TaAlIr3 (Cmcm)

This crystal was modelled from Ta2Ru3 (I4/mmm; itself a constructed crystal) by replacing 50% of the Ta by Nb in an ordered pattern, then replacing Nb by Al, then replacing Ru by Ir.

Structure relaxed by r2SCAN in our DFT code. Relaxed separately: the hybrid HSE06 (our DFT code), PBEsol (our DFT code) and OFR2 (VASP).

Computing times, on virtual CPUs of a shared AMD EPYC server
Method | k-points | One run
r2SCAN (our DFT code) | 8×8×8 | 1.8 min on 1 CPU
PBEsol (our DFT code) | 8×8×8 | 67 s on 1 CPU
OFR2 (VASP) | 8×8×8 | not given
r2SCAN+SOC (our DFT code) | 8×8×8 | 1.8 min on 6 CPUs
HSE06 (our DFT code) | 8×8×8 | 56 s on 12 CPUs
One run is the wall time to compute the 10-atom cell from scratch, at fixed geometry with those k-points, plus any analysis of its bands, orbitals and charges, which differs between methods.

The cell's proportions changed by 25% as it relaxed. HSE06 tends to make a metal's bands too wide and its moments too large, so a GGA is often nearer to measurement. OFR2 is an orbital-free form of r2SCAN, made for metals, which takes the density's Laplacian in place of the kinetic energy density. The density of states is a broadened average over interpolated bands, and can be 20% or more from the value at the Fermi level itself.

The crystal is orthorhombic (Cmcm). Its primitive cell in POSCAR format:
TaAlIr3
1.0
-2.8673 2.8673 0
-2.8705 -2.8705 0
1.4353 1.4353 9.0598
Ir Al Ta
6 2 2
Direct
0 0.0008 0.0016
0.5 0.4992 0.9984
0 0.1963 0.3925
0.5 0.6918 0.3836
0.5 0.3037 0.6075
0 0.8082 0.6164
0 0.3998 0.7995
0.5 0.1002 0.2005
0.5 0.8983 0.7966
0 0.6017 0.2034

Property | Method and value
Formation energy (eV/atom) | r2SCAN gives −0.628, HSE06 gives −0.730, PBEsol gives −0.537, OFR2 gives −0.577
Volume per atom (Å³) | r2SCAN gives 14.91, HSE06 gives 14.78, PBEsol gives 14.74, OFR2 gives 14.81
Bulk modulus (GPa) | PBEsol gives 281
Density of states at E_F (states/eV per atom) | r2SCAN gives 0.41, HSE06 gives 0.31, PBEsol gives 0.46, OFR2 gives 0.44
Shear modulus (GPa) | PBEsol gives 98
Debye temperature from elasticity (K) | PBEsol gives 322
Highest phonon at Γ (cm⁻¹) | r2SCAN gives 340, PBEsol gives 341

It has no band gap in r2SCAN, and the states at the Fermi level are mainly Ir d. It has none in HSE06 either. The machine-learned potential SevenNet-0 has no result, as it relaxes the crystal to another structure.

At 0 K, r2SCAN finds no imaginary vibration at the zone centre.